Relaxed point defects in Zn2HfO4 (P4122)

Each is one defect in a periodic cell, named by the atoms that it adds and removes. Nearby atoms may have rearranged, and its site needn't be the most stable one. Unless it was free, the lattice is the bulk crystal's, which may come from another functional.

Zn in place of one Hf atom (Hf15O64Zn33, charge -2), loosely relaxed in r2SCAN:
112
Lattice="6.1715 6.1715 -8.6108 6.1715 -6.1715 -8.6108 -6.1715 6.1715 -8.6108" pbc="T T T"
Zn 4.788 6.176 -23.68
O 6.123 4.597 -23.628
O 4.571 3.221 -21.624
O 4.588 6.111 -21.582
Zn 6.172 4.801 -21.527
O 7.78 3.212 -21.438
Zn 4.587 7.744 -20.455
O 2.97 4.578 -19.462
O 2.931 1.578 -19.357
O 6.245 1.579 -19.366
Hf 7.589 3.09 -19.371
O 6.243 4.612 -19.439
O 9.133 1.614 -19.285
O 2.953 7.763 -19.284
Zn 4.604 4.576 -18.296
O 7.745 0.072 -17.286
Zn 6.071 1.382 -17.268
O 1.526 2.99 -17.282
O 7.792 2.972 -17.322
O 1.572 6.233 -17.264
O 1.605 9.12 -17.315
O 10.772 0.072 -17.16
Zn 0.104 1.384 -17.176
Zn 3.088 1.364 -17.224
Hf 9.259 1.423 -17.223
O 4.645 2.987 -17.166
O 4.6 6.233 -17.181
Hf 3.085 7.586 -17.223
O 4.624 0.036 -17.135
Zn 1.568 4.576 -16.148
Zn 7.711 4.588 -16.13
O 9.383 1.614 -15.16
Hf 4.69 3.025 -15.155
O 3.221 7.764 -15.162
Zn 4.717 0.022 -15.123
O -0.072 1.581 -15.079
O 3.242 1.577 -15.089
O 6.123 1.593 -15.116
Hf -1.417 3.09 -15.075
Zn 4.8 6.148 -15.075
Zn -1.393 6.183 -15.064
O -0.055 7.753 -15.122
Hf -1.409 9.27 -15.066
O 6.114 -1.583 -15.004
O -0.071 4.612 -15.005
O 3.203 4.577 -14.983
O 6.094 4.584 -15.001
Zn 1.609 1.572 -14.029
Zn 7.726 1.578 -14.007
Zn 1.587 7.744 -13.99
O 4.552 -2.97 -13.012
O 4.601 -0.07 -12.966
O -1.609 3.212 -13.008
O 4.569 3.23 -13.011
O -1.578 6.116 -12.975
O 4.588 6.125 -12.965
Hf 3.092 -1.416 -12.922
Zn 6.18 -1.399 -12.906
Hf 9.235 -1.429 -12.906
O 1.579 -0.056 -12.859
O 7.757 -0.045 -12.869
Hf 3.109 4.742 -12.928
Zn 0.001 4.801 -12.917
Zn 6.165 4.769 -12.93
O 1.585 6.111 -12.864
O 7.775 -2.94 -12.825
O 1.602 3.221 -12.821
O 7.791 3.202 -12.822
Zn 4.602 1.588 -11.878
Zn -1.607 7.744 -11.805
O 2.969 -1.606 -10.857
O -3.197 4.524 -10.864
O 2.961 4.564 -10.851
O 6.25 -1.587 -10.835
Zn 1.394 0.011 -10.771
Zn 7.545 -0.024 -10.759
Hf 1.41 3.098 -10.769
Hf 7.585 3.087 -10.763
O 0.049 4.596 -10.817
O 6.23 4.588 -10.83
Zn 1.384 6.175 -10.765
O 6.222 -4.578 -10.719
Hf 7.654 -3.145 -10.681
O 0.056 1.581 -10.713
O 2.961 1.613 -10.674
O 6.223 1.57 -10.714
Zn 4.633 -1.583 -9.706
Zn 4.613 4.621 -9.687
Zn -1.6 4.653 -9.651
O 1.581 0.059 -8.663
O 1.606 2.963 -8.702
O -4.622 6.21 -8.699
O 4.592 0.058 -8.561
Zn -0.001 1.381 -8.611
Hf 3.087 1.422 -8.611
Zn 6.174 1.381 -8.612
O 4.552 -3.199 -8.514
O -1.603 2.946 -8.519
O 4.568 2.962 -8.523
Zn -4.571 4.654 -7.572
Zn 1.56 4.622 -7.536
O -0.049 1.571 -6.51
O 3.213 1.613 -6.549
Hf -1.411 3.088 -6.459
O 3.203 -1.607 -6.367
O -2.973 4.524 -6.359
O 3.212 4.564 -6.372
Zn 1.572 1.589 -5.346
Hf 3.081 -1.415 -4.301
O 1.571 -0.07 -4.257
Zn -1.552 1.578 -3.217
Zn 1.454 0.023 -2.101

Zn in place of one Hf atom (Hf15O64Zn33, charge -1, atomic moments summing to 0.9 μB), relaxed in r2SCAN:
112
Lattice="6.1715 6.1715 -8.6108 6.1715 -6.1715 -8.6108 -6.1715 6.1715 -8.6108" pbc="T T T"
Zn 4.786 6.175 -23.674
O 6.129 4.603 -23.637
O 4.574 3.224 -21.628
O 4.59 6.113 -21.579
Zn 6.172 4.801 -21.527
O 7.781 3.211 -21.439
Zn 4.588 7.744 -20.448
O 2.968 4.572 -19.464
O 2.935 1.577 -19.351
Hf 7.589 3.084 -19.379
O 6.236 4.601 -19.432
O 6.239 1.573 -19.347
O 9.134 1.606 -19.282
O 2.95 7.769 -19.282
Zn 4.598 4.573 -18.296
O 1.61 0.072 -17.3
O 7.729 0.067 -17.279
Zn 6.101 1.389 -17.253
O 1.566 2.957 -17.28
O 7.781 2.957 -17.319
O 1.574 6.227 -17.267
O 1.61 9.132 -17.315
O 10.791 0.069 -17.167
Zn 0.076 1.393 -17.191
Hf 9.259 1.422 -17.223
Zn 3.088 1.455 -17.224
O 4.602 2.953 -17.166
O 4.597 6.226 -17.178
Hf 3.086 7.583 -17.223
O 4.568 0.07 -17.147
Zn 1.572 4.572 -16.148
Zn 7.72 4.588 -16.134
O 9.383 1.606 -15.163
O 3.224 7.768 -15.162
Zn 4.703 0.032 -15.096
O -0.066 1.574 -15.099
O 3.236 1.576 -15.095
O 6.12 1.584 -15.129
Hf 4.686 3.025 -15.116
Hf -1.417 3.085 -15.067
Zn 4.804 6.149 -15.075
Zn -1.386 6.18 -15.069
O -0.051 7.752 -15.128
Hf -1.405 9.267 -15.07
O 6.094 -1.558 -15.021
O -0.065 4.602 -15.011
O 3.204 4.57 -14.98
O 6.09 4.569 -15.015
Zn 1.603 1.573 -14.02
Zn 7.726 1.573 -14.004
Zn 1.585 7.745 -13.996
O 4.563 -2.964 -13.008
O 4.599 -0.067 -12.956
O -1.61 3.21 -13.007
O 4.57 3.227 -13.004
O -1.577 6.115 -12.979
O 4.594 6.118 -12.968
Hf 3.092 -1.415 -12.912
Zn 6.174 -1.396 -12.907
Hf 9.243 -1.425 -12.911
O 1.577 -0.058 -12.855
O 7.752 -0.051 -12.866
Hf 3.101 4.747 -12.924
Zn 0 4.801 -12.916
Zn 6.171 4.77 -12.929
O 1.583 6.114 -12.866
O 7.774 -2.944 -12.83
O 1.598 3.223 -12.818
O 7.78 3.208 -12.826
Zn 4.594 1.585 -11.858
Zn -1.604 7.745 -11.813
O 2.964 -1.613 -10.851
O -3.201 4.537 -10.866
O 6.252 -1.601 -10.822
Zn 1.387 0.006 -10.765
Zn 7.54 -0.022 -10.759
Hf 1.407 3.094 -10.764
Hf 7.587 3.085 -10.767
O 0.044 4.601 -10.809
O 2.959 4.568 -10.848
O 6.253 4.617 -10.812
Zn 1.387 6.173 -10.771
O 6.225 -4.588 -10.706
Hf 7.656 -3.144 -10.717
O 0.053 1.579 -10.707
O 2.954 1.614 -10.671
O 6.223 1.576 -10.71
Zn 4.624 -1.583 -9.701
Zn -1.605 4.645 -9.666
Zn 4.614 4.61 -9.696
O 1.58 0.055 -8.661
O 1.606 2.963 -8.698
O 4.592 0.055 -8.562
Zn -0.002 1.376 -8.611
Hf 3.086 1.418 -8.611
Zn 6.174 1.377 -8.612
O 4.562 -3.213 -8.516
O -1.608 2.958 -8.519
O 4.568 2.962 -8.526
Zn -4.563 4.646 -7.557
Zn 1.56 4.61 -7.527
O 3.22 1.614 -6.552
O -0.049 1.575 -6.514
Hf -1.412 3.085 -6.456
O 3.207 -1.613 -6.372
O -2.969 4.536 -6.357
O 3.215 4.568 -6.375
Zn 1.58 1.586 -5.366
Hf 3.081 -1.415 -4.312
O 1.572 -0.067 -4.269
Zn -1.552 1.573 -3.22
Zn 1.47 0.034 -2.134

Hf in place of one O atom (Hf17O63Zn32, charge +2), loosely relaxed in r2SCAN:
112
Lattice="6.1715 6.1715 -8.6108 6.1715 -6.1715 -8.6108 -6.1715 6.1715 -8.6108" pbc="T T T"
Zn 4.828 6.156 -23.685
O 6.115 4.568 -23.592
O 4.487 3.185 -21.611
O 4.604 6.154 -21.617
O 7.81 3.217 -21.509
Hf 3.121 4.797 -21.463
Zn 6.206 4.849 -21.539
Zn 4.574 7.76 -20.456
Hf 7.578 3.039 -19.472
O 6.239 4.586 -19.484
O 2.98 4.567 -19.417
O 9.146 1.593 -19.332
O 2.962 7.843 -19.266
O 2.913 1.588 -19.248
Zn 4.649 4.596 -18.298
O 7.717 2.713 -17.482
Zn 6.151 1.262 -17.325
Hf 9.276 1.34 -17.309
O 1.588 6.232 -17.26
O 1.612 9.127 -17.275
Zn 0.009 1.415 -17.169
Hf 3.1 1.439 -17.18
O 1.601 2.957 -17.245
O 4.633 6.264 -17.237
Zn 0.029 7.539 -17.174
Hf 3.106 7.582 -17.208
O 4.584 0.045 -17.141
O 10.805 0.029 -17.122
O 1.585 0.079 -17.141
O 4.575 2.974 -17.113
Zn 1.533 4.608 -16.12
Zn 7.41 3.302 -15.724
O 9.213 1.753 -15.226
Zn 4.853 -0.035 -15.076
O -0.124 1.619 -15.1
O 6.14 1.581 -15.125
O 3.253 1.671 -15.124
Hf -1.49 3.119 -15.115
Hf 4.721 3.129 -15.053
Zn 4.795 5.969 -15.105
Zn -1.373 6.2 -15.059
O 3.307 7.708 -15.144
O -0.069 7.76 -15.115
O -0.11 4.607 -15.031
O 3.151 4.554 -14.963
Hf -1.426 9.273 -15.036
O 9.362 -1.621 -14.932
Zn 1.556 1.621 -14.006
Zn 1.611 7.746 -14.026
Zn 7.727 1.534 -13.84
O 4.617 -2.932 -12.985
O 4.616 -0.038 -12.989
O -1.655 3.218 -13.029
O 4.618 3.273 -13.011
Zn -0.006 4.813 -12.961
Hf 3.103 -1.4 -12.939
Zn 6.16 -1.36 -12.872
O 1.604 -0.038 -12.926
O 1.579 3.25 -12.86
Hf 3.063 4.822 -12.905
Zn 6.042 4.883 -12.871
O -1.593 6.13 -12.947
O 1.536 6.133 -12.876
O 7.747 -0.048 -12.763
O 7.798 3.233 -12.76
Hf -3.027 4.728 -12.807
O 4.503 6.182 -12.812
O 7.735 -2.828 -12.722
Zn 4.605 1.594 -11.889
Zn -1.625 7.742 -11.819
O 2.915 -1.593 -10.873
O 2.939 4.54 -10.858
Zn 1.393 -0.022 -10.785
O 0.066 1.551 -10.781
Hf 1.381 3.104 -10.826
O -0.01 4.572 -10.844
O -3.278 4.672 -10.791
O 6.233 4.652 -10.822
Zn 1.335 6.142 -10.79
O 0.027 7.714 -10.782
O 6.275 -4.605 -10.668
Hf 7.58 -3.032 -10.665
O 6.199 -1.562 -10.747
Zn 7.507 0.01 -10.711
O 2.944 1.597 -10.746
O 6.19 1.607 -10.68
Hf 7.551 3.087 -10.722
Zn 4.527 -1.551 -9.678
Zn 4.584 4.626 -9.714
Zn -1.59 4.589 -9.643
O 1.605 2.967 -8.765
Zn -0.053 1.529 -8.744
Hf 3.166 1.52 -8.736
O 1.593 6.147 -8.72
O 4.592 0.094 -8.573
O 1.574 0.163 -8.618
O 4.522 -3.22 -8.547
O -1.571 2.955 -8.492
O 4.556 3.014 -8.498
Zn -4.559 4.574 -7.477
Zn 1.59 4.571 -7.549
Hf 1.374 -0.351 -6.694
O 3.129 1.53 -6.6
O 0.134 1.565 -6.519
Hf -1.349 3.023 -6.408
O -2.886 4.511 -6.372
O -0.014 4.561 -6.389
O 3.203 -1.461 -6.333
Zn 1.7 1.936 -5.294
O 1.579 -0.085 -4.623
Zn -1.532 1.642 -3.177
Zn 1.377 -0.014 -1.96

Hf in place of one O atom (Hf17O63Zn32, charge +4), loosely relaxed in r2SCAN:
112
Lattice="6.1715 6.1715 -8.6108 6.1715 -6.1715 -8.6108 -6.1715 6.1715 -8.6108" pbc="T T T"
Zn 4.738 6.178 -23.698
O 6.128 4.63 -23.633
O 4.531 3.195 -21.626
Zn 6.208 4.835 -21.567
O 4.647 6.158 -21.614
O 7.796 3.211 -21.482
Hf 3.144 4.827 -21.476
Zn 4.555 7.74 -20.452
Hf 7.497 2.981 -19.476
O 6.255 4.601 -19.464
O 3.013 4.578 -19.427
O 6.135 1.53 -19.335
O 2.912 1.576 -19.283
O 9.096 1.596 -19.298
O 2.957 7.831 -19.257
Zn 4.659 4.588 -18.275
O 7.672 2.852 -17.398
Hf 9.188 1.346 -17.263
O 1.606 2.945 -17.261
O 1.599 6.214 -17.253
O 1.64 9.121 -17.263
O 1.625 0.026 -17.206
O 10.77 0.092 -17.179
Zn 0.058 1.274 -17.199
Hf 3.107 1.405 -17.214
Zn 6.15 1.433 -17.169
O 4.647 6.238 -17.154
Zn 0.03 7.494 -17.181
Hf 3.091 7.58 -17.197
O 4.616 0.057 -17.098
O 4.562 2.971 -17.072
Zn 1.513 4.586 -16.124
O -0.095 1.625 -15.184
O 9.36 1.611 -15.195
Zn 4.873 -0.068 -15.065
O 3.185 1.618 -15.134
O 6.096 1.624 -15.063
Hf -1.453 3.056 -15.097
Zn 4.552 5.986 -15.051
O 3.291 7.681 -15.113
O -0.038 7.773 -15.14
Hf -1.372 9.31 -15.055
O 9.381 -1.614 -14.957
Hf 4.631 3.006 -15.005
O -0.158 4.616 -15.029
Zn -1.353 6.241 -15.032
O 3.132 4.533 -14.925
Zn 1.528 1.581 -14
Zn 7.75 1.629 -13.982
Zn 1.591 7.728 -13.995
O 4.626 -0.071 -12.972
O -1.686 3.207 -13.05
O 4.513 3.21 -12.958
O -1.636 6.101 -12.999
O 4.598 -2.982 -12.947
Hf 3.128 -1.445 -12.894
Zn 6.242 -1.301 -12.919
O 1.627 -0.072 -12.94
Zn -0.031 4.791 -12.946
O 7.81 0.017 -12.835
O 1.528 3.214 -12.83
O 7.727 3.251 -12.763
Hf -3.061 4.686 -12.808
Zn 5.974 4.687 -12.814
Hf 3.007 4.787 -12.848
O 1.496 6.121 -12.828
O 4.5 6.119 -12.843
O 7.764 -2.809 -12.735
Zn -1.633 7.729 -11.861
Zn 4.592 1.542 -11.835
Zn 1.373 0.009 -10.894
O 2.913 -1.59 -10.776
O 6.309 -1.501 -10.832
Zn 7.618 0.066 -10.771
Hf 1.342 3.074 -10.795
O -0.049 4.539 -10.821
O 2.889 4.508 -10.81
O -3.272 4.644 -10.811
O 6.212 4.651 -10.796
Hf 7.616 -3.03 -10.677
O 0.032 1.518 -10.748
O 2.894 1.54 -10.699
Hf 7.532 3.095 -10.692
Zn 1.238 6.12 -10.723
O 6.256 -4.572 -10.649
O 6.189 1.594 -10.646
Zn 4.735 -1.466 -9.822
Zn 4.556 4.642 -9.699
Zn -1.603 4.598 -9.593
Zn -0.094 1.492 -8.735
Hf 3.149 1.537 -8.686
O 1.537 2.881 -8.705
O 1.527 6.18 -8.67
O 4.546 0.052 -8.551
O 4.294 -2.995 -8.513
Zn 2.613 -1.774 -8.475
O 1.644 -0.012 -8.458
O 4.539 3.007 -8.521
O -1.571 2.934 -8.448
Zn -4.531 4.573 -7.468
Zn 1.581 4.565 -7.532
O 3.217 1.58 -6.573
Hf 1.182 -0.345 -6.497
O 0.137 1.415 -6.46
O 2.903 -1.549 -6.38
Hf -1.373 3.008 -6.36
O -0.007 4.507 -6.365
O -2.873 4.468 -6.332
Zn 1.837 1.954 -5.264
O 1.569 -0.038 -4.539
Zn -1.563 1.577 -3.146
Zn 1.367 0.009 -2.074

Hf in place of one O atom (Hf17O63Zn32, charge +6), loosely relaxed in r2SCAN:
112
Lattice="6.1715 6.1715 -8.6108 6.1715 -6.1715 -8.6108 -6.1715 6.1715 -8.6108" pbc="T T T"
Zn 4.711 6.174 -23.661
O 6.134 4.64 -23.629
O 4.565 3.206 -21.65
O 4.584 6.101 -21.604
O 7.81 3.197 -21.467
Zn 6.163 4.831 -21.542
Zn 4.552 7.692 -20.492
Hf 7.461 3.015 -19.464
O 3.003 4.536 -19.446
O 6.24 4.627 -19.436
O 6.118 1.536 -19.339
O 2.897 1.554 -19.287
O 9.029 1.565 -19.264
O 2.956 7.801 -19.291
Zn 4.639 4.571 -18.276
O 7.645 2.865 -17.383
Hf 3.129 1.321 -17.285
O 1.653 6.145 -17.284
Hf 3.125 7.532 -17.261
O 1.669 9.066 -17.266
O 1.611 -0.006 -17.187
O 10.82 0.201 -17.182
Zn 6.156 1.408 -17.192
Hf 9.173 1.376 -17.197
O 1.514 2.846 -17.25
Zn 0.117 7.453 -17.174
O 4.635 0.011 -17.113
O 4.5 2.947 -17.074
O 4.702 6.192 -17.08
Zn 0.123 1.295 -17.039
Zn 1.567 4.544 -16.125
Zn 1.611 10.694 -16.082
O 3.118 1.551 -15.154
O 9.333 1.653 -15.154
O -0.025 7.772 -15.162
O 3.226 7.769 -15.182
Zn 4.952 -0.078 -15.078
O -0.124 1.616 -15.072
O 6.088 1.649 -15.086
Hf -1.45 3.071 -15.053
Zn -1.218 6.192 -15.08
Hf -1.352 9.322 -15.071
Hf 4.5 2.886 -15.028
O -0.069 4.573 -14.992
O 3.278 4.586 -14.971
Zn 4.49 6.229 -15.026
Zn 7.723 1.611 -13.955
Zn 1.584 7.764 -14.015
Zn 1.5 1.541 -13.945
O 4.638 -0.095 -13.018
O -1.714 3.212 -13.023
O 4.635 3.262 -13.012
O -1.66 6.123 -13.037
O 4.655 6.094 -12.981
Hf 3.124 -1.466 -12.902
Hf 9.25 -1.443 -12.931
Zn 6.235 -1.345 -12.922
O 1.626 -0.115 -12.937
O 1.649 3.227 -12.871
Hf 3.051 4.777 -12.864
Zn -0.009 4.891 -12.941
O 1.586 6.142 -12.867
O 7.738 -2.894 -12.759
O 7.781 -0.022 -12.849
O 7.69 3.275 -12.769
Hf -3.066 4.684 -12.773
Zn 6.069 4.663 -12.664
Zn 4.665 1.535 -11.921
Zn -1.653 7.751 -11.896
Zn 4.396 7.719 -11.743
Zn 1.407 -0.001 -10.91
O -0.003 4.575 -10.89
O 2.908 -1.599 -10.806
O 6.258 -1.538 -10.811
Zn 7.577 0.038 -10.81
O 0.067 1.523 -10.813
O 2.944 1.564 -10.821
Hf 1.355 3.091 -10.836
O 2.939 4.548 -10.84
O -3.266 4.629 -10.785
Hf 7.633 -2.997 -10.654
O 6.191 1.576 -10.654
Hf 7.548 3.063 -10.673
O 6.228 4.623 -10.692
Zn 1.293 6.162 -10.724
Zn 4.665 -1.493 -9.786
Zn -1.558 4.572 -9.655
Zn 4.557 4.721 -9.657
Hf 3.305 1.603 -8.871
Zn -0.037 1.398 -8.806
O 1.6 2.857 -8.773
O 1.544 6.176 -8.652
O 4.603 0.079 -8.552
O 4.241 -2.957 -8.454
O -1.509 2.881 -8.541
O 4.6 3.069 -8.546
O 1.706 0.093 -8.435
Zn 2.468 -1.765 -8.286
Zn 1.613 4.515 -7.559
O 3.241 1.633 -6.665
Hf -1.421 3.098 -6.496
O 2.993 -1.376 -6.352
Hf 1.818 0.384 -6.424
O 0.009 1.39 -6.353
O -2.89 4.49 -6.361
O 0.012 4.503 -6.407
O 3.24 4.57 -6.395
O 1.449 -0.12 -4.468
Zn 0.446 1.708 -4.352
O -1.535 3.107 -4.406
O 0.1 1.574 -2.352
Zn 1.343 -0.025 -1.976

Hf in place of one O atom (Hf17O63Zn32, charge +3, atomic moments summing to 0.8 μB), loosely relaxed in r2SCAN:
112
Lattice="6.1715 6.1715 -8.6108 6.1715 -6.1715 -8.6108 -6.1715 6.1715 -8.6108" pbc="T T T"
Zn 4.834 6.143 -23.681
O 4.469 3.18 -21.611
O 4.608 6.149 -21.613
O 7.806 3.222 -21.497
Hf 3.115 4.808 -21.455
Zn 6.195 4.821 -21.526
Zn 4.574 7.762 -20.468
O 6.233 4.586 -19.466
O 6.202 1.558 -19.391
Hf 7.588 3.055 -19.45
O 2.981 4.565 -19.406
O 2.899 1.575 -19.27
O 9.146 1.593 -19.316
O 2.971 7.845 -19.266
Zn 4.646 4.572 -18.274
O 7.698 2.771 -17.436
Zn 6.125 1.3 -17.343
Hf 9.247 1.368 -17.271
O 1.605 6.222 -17.261
O 1.628 9.111 -17.265
O 1.548 0.051 -17.165
Zn -0.02 1.417 -17.175
Hf 3.065 1.376 -17.23
O 1.607 2.943 -17.24
O 4.66 6.239 -17.189
Zn 0.047 7.531 -17.167
Hf 3.122 7.567 -17.218
O 4.593 0.033 -17.124
O 10.773 0.047 -17.105
O 4.547 2.931 -17.098
Zn 1.55 4.603 -16.121
Zn 1.605 10.733 -16.083
Zn 7.246 3.394 -15.706
O 9.21 1.77 -15.204
Zn 4.901 -0.061 -15.096
O -0.144 1.616 -15.098
O 3.162 1.6 -15.137
O 6.142 1.67 -15.106
Hf -1.494 3.121 -15.107
Zn 4.761 6.069 -15.072
Zn -1.337 6.194 -15.069
O 3.309 7.712 -15.148
O -0.07 7.763 -15.117
Hf 4.543 3.008 -15.033
O -0.086 4.6 -15.025
O 3.216 4.589 -14.969
Hf -1.435 9.267 -15.032
O -0.064 10.722 -14.977
O 9.359 -1.627 -14.928
Zn 1.485 1.597 -13.974
Zn 1.608 7.763 -14.03
Zn 7.751 1.553 -13.837
O 4.615 -2.95 -12.99
O 4.626 -0.035 -13.032
O -1.661 3.224 -13.025
O 4.603 3.263 -13.009
Zn 0.029 4.83 -12.969
O -1.571 6.137 -12.961
Hf 3.107 -1.406 -12.947
Zn 6.161 -1.361 -12.868
O 1.595 -0.056 -12.917
O 1.62 3.266 -12.877
Zn 6.12 4.744 -12.887
Hf 3.091 4.838 -12.877
O 4.617 6.147 -12.929
O 1.578 6.15 -12.881
O 7.747 -0.034 -12.763
O 7.774 3.269 -12.764
Hf -3.006 4.746 -12.789
O 7.72 -2.808 -12.714
Zn 4.628 1.575 -11.889
Zn -1.616 7.747 -11.823
O 2.924 -1.586 -10.881
O 0.008 4.589 -10.861
O 2.956 4.567 -10.855
Zn 1.39 -0.02 -10.799
O 0.072 1.565 -10.804
O 2.958 1.615 -10.772
Hf 1.386 3.112 -10.838
O 6.225 4.638 -10.811
O -3.265 4.672 -10.782
Zn 1.346 6.166 -10.785
O 6.263 -4.594 -10.676
Hf 7.567 -3.016 -10.655
O 6.191 -1.551 -10.744
Zn 7.498 0.014 -10.714
O 6.201 1.614 -10.673
Hf 7.565 3.095 -10.7
Zn 4.522 -1.55 -9.672
Zn 4.589 4.647 -9.688
Zn -1.56 4.577 -9.647
Zn -0.047 1.516 -8.773
Hf 3.196 1.539 -8.778
O 1.615 2.971 -8.781
O 1.593 0.178 -8.658
O 1.565 6.177 -8.704
O 4.595 0.1 -8.565
O 4.519 -3.211 -8.538
O -1.549 2.938 -8.499
O 4.556 3.026 -8.492
Zn 1.606 4.576 -7.562
Hf 1.491 -0.285 -6.718
O 3.069 1.488 -6.615
O 0.122 1.497 -6.513
Hf -1.354 3.031 -6.415
O -2.883 4.49 -6.382
O 0.004 4.543 -6.394
O 3.201 -1.455 -6.332
Zn 1.674 1.919 -5.222
O 1.592 -0.074 -4.61
Zn -1.537 1.602 -3.193
Zn 1.335 -0.009 -1.998

Hf in place of one O atom (Hf17O63Zn32, charge +5, atomic moments summing to 0.5 μB), loosely relaxed in r2SCAN:
112
Lattice="6.1715 6.1715 -8.6108 6.1715 -6.1715 -8.6108 -6.1715 6.1715 -8.6108" pbc="T T T"
Zn 4.719 6.162 -23.67
O 6.113 4.613 -23.638
O 4.546 3.195 -21.644
Zn 6.166 4.826 -21.562
O 4.588 6.102 -21.61
O 7.812 3.185 -21.475
Zn 4.547 7.693 -20.486
Hf 7.465 3.008 -19.47
O 6.247 4.623 -19.463
O 3.007 4.556 -19.441
O 6.123 1.531 -19.343
O 2.9 1.578 -19.261
O 9.031 1.569 -19.262
O 2.954 7.801 -19.282
Hf 1.474 3.194 -19.244
Zn 4.655 4.576 -18.291
O 7.641 2.846 -17.393
O 1.637 6.15 -17.278
O 1.655 9.067 -17.264
O 1.606 0.001 -17.194
O 10.813 0.178 -17.199
Hf 3.122 1.35 -17.24
Zn 6.151 1.393 -17.202
Hf 9.171 1.364 -17.201
O 1.503 2.857 -17.236
Zn 0.099 7.46 -17.174
Hf 3.12 7.523 -17.24
O 4.619 0.021 -17.104
Zn 0.104 1.291 -17.073
O 4.515 2.955 -17.105
O 4.701 6.214 -17.144
Zn 1.559 4.552 -16.107
Zn 1.6 10.698 -16.089
O 9.346 1.63 -15.156
O 3.285 7.703 -15.169
O -0.029 7.767 -15.153
Zn 4.922 -0.041 -15.061
O -0.115 1.611 -15.093
O 3.182 1.627 -15.147
O 6.109 1.64 -15.093
Hf 4.617 2.998 -15.05
Hf -1.446 3.063 -15.057
Zn 4.658 6.098 -15.058
Zn -1.255 6.196 -15.073
Hf -1.384 9.294 -15.062
O -0.092 4.58 -15.001
O 3.222 4.582 -14.961
Zn 1.541 1.574 -13.976
Zn 7.733 1.615 -13.955
Zn 1.615 7.742 -14.03
O 1.622 -0.102 -12.964
O 4.626 -0.092 -13.007
O -1.694 3.206 -13.024
O 4.596 3.24 -13.002
O -1.629 6.112 -13.012
Hf 3.115 -1.463 -12.909
Hf 9.25 -1.437 -12.927
Zn 6.227 -1.334 -12.917
O 1.615 3.242 -12.868
Hf 3.072 4.788 -12.875
Zn 0.009 4.873 -12.941
O 1.581 6.14 -12.856
O 4.631 6.119 -12.928
O 7.781 -0.015 -12.845
O 7.732 3.261 -12.764
Hf -3.043 4.683 -12.757
Zn 6.099 4.66 -12.819
O 7.734 -2.866 -12.736
Zn 4.645 1.546 -11.917
Zn -1.664 7.743 -11.876
Zn 4.4 7.722 -11.743
Zn 1.404 0.004 -10.928
O -0.011 4.572 -10.864
O 2.901 -1.603 -10.818
O 6.257 -1.527 -10.798
Zn 7.576 0.053 -10.804
O 0.069 1.528 -10.827
O 2.928 1.554 -10.809
Hf 1.359 3.1 -10.84
O 2.934 4.539 -10.838
O -3.257 4.622 -10.772
O 6.231 4.63 -10.773
O 6.186 1.585 -10.659
Hf 7.544 3.072 -10.681
Zn 1.296 6.152 -10.733
Zn 4.65 -1.502 -9.784
Zn 4.58 4.697 -9.692
Zn -1.566 4.577 -9.633
Hf 3.272 1.577 -8.851
Zn -0.041 1.416 -8.826
O 1.581 2.854 -8.766
O 1.542 6.165 -8.655
O 4.598 0.075 -8.563
O 4.224 -2.965 -8.454
O -1.523 2.888 -8.527
O 4.575 3.053 -8.54
O 1.695 0.083 -8.446
Zn 2.417 -1.783 -8.243
Zn 1.592 4.507 -7.549
O 3.208 1.571 -6.659
Hf -1.426 3.083 -6.482
Hf 1.734 0.314 -6.407
O -2.909 4.474 -6.359
O -0.015 4.523 -6.403
O 3.224 4.555 -6.387
O 3.012 -1.397 -6.331
O 0.043 1.467 -6.32
O 1.528 -0.064 -4.404
O -1.543 3.131 -4.391
Zn 0.465 1.731 -4.328
O 0.103 1.601 -2.325
Zn 1.355 -0.016 -2.003
